Relaxed structures: InAs0.75Sb0.25/In0.9375Ga0.0625As on InAs(001)

Each layer is strained to the substrate's lattice, and an alloy is one quasirandom cell.

A superlattice of the two layers (As42GaIn47Sb6), relaxed in r2SCAN:
96
Lattice="8.6069 0 0 0 8.6069 0 0 0 37.0298" pbc="T T T"
In 0.075 4.271 0.713
In 8.602 0.037 0.81
In 4.222 4.299 0.757
In 4.31 0.009 0.85
As 2.133 0.028 2.339
As 2.129 4.273 2.332
As 6.476 0.039 2.384
Sb 6.472 4.281 2.379
In 2.076 6.454 3.801
In 2.145 2.149 3.906
In 6.562 6.552 3.961
In 6.456 2.073 4.064
As 0.054 2.14 5.516
As 4.245 2.136 5.513
As 0.074 6.469 5.504
Sb 4.261 6.465 5.5
In 0.087 4.305 7.035
In 0.102 -0.001 7.051
In 4.194 0.084 7.139
In 4.211 4.215 7.12
As 2.124 0.013 8.715
Sb 6.473 0.012 8.716
As 2.127 4.292 8.711
Sb 6.473 4.291 8.719
In 2.148 6.467 10.235
In 2.138 2.142 10.25
In 6.45 6.456 10.444
In 6.463 2.151 10.463
As 0.064 2.132 11.866
As 4.238 2.134 11.87
As 0.06 6.476 11.869
As 4.235 6.475 11.869
In 0.108 4.292 13.341
In 0.029 0.015 13.423
In 4.271 0 13.443
In 4.187 4.306 13.363
As 6.468 0.025 14.936
Sb 6.464 4.291 14.948
As 2.137 0.017 14.992
As 2.133 4.281 14.993
In 2.07 6.454 16.474
In 6.552 6.556 16.534
In 2.149 2.144 16.555
In 6.452 2.064 16.609
As 0.013 2.131 18.107
As 4.287 2.127 18.114
As 0.025 6.473 18.124
Sb 4.291 6.471 18.126
In 0.001 4.29 19.625
In 0.029 0.01 19.666
In 4.305 4.205 19.716
In 4.276 0.089 19.761
As 6.481 0.022 21.196
As 2.129 4.267 21.204
As 6.481 4.276 21.191
As 2.127 0.034 21.26
In 6.484 2.15 22.743
In 2.151 6.439 22.703
In 6.457 6.452 22.683
In 2.126 2.166 22.804
As 4.311 6.451 24.207
As 8.601 6.45 24.214
As 4.332 2.154 24.267
As 8.581 2.154 24.32
In 4.332 4.328 25.764
In 8.581 4.34 25.784
In 4.331 8.58 25.76
In 8.583 8.568 25.779
As 2.158 4.307 27.245
As 2.158 8.602 27.245
As 6.452 4.408 27.339
As 6.452 8.501 27.34
In 2.154 2.152 28.752
In 6.456 2.154 28.75
In 2.155 6.454 28.754
Ga 6.454 6.451 28.753
As 4.408 6.45 30.165
As 8.505 6.45 30.166
As 4.308 2.157 30.261
As 8.606 2.157 30.26
In 4.326 4.333 31.741
In 8.587 4.33 31.747
In 4.34 8.578 31.72
In 8.572 8.581 31.725
As 2.157 4.333 33.245
As 2.157 8.576 33.189
As 6.453 4.314 33.29
As 6.452 8.598 33.284
In 2.168 2.124 34.704
In 6.442 2.151 34.787
In 2.152 6.484 34.776
In 6.455 6.457 34.818
As 0.027 2.126 36.236
As 4.278 2.129 36.293
As 0.016 6.482 36.316
As 4.288 6.482 36.321
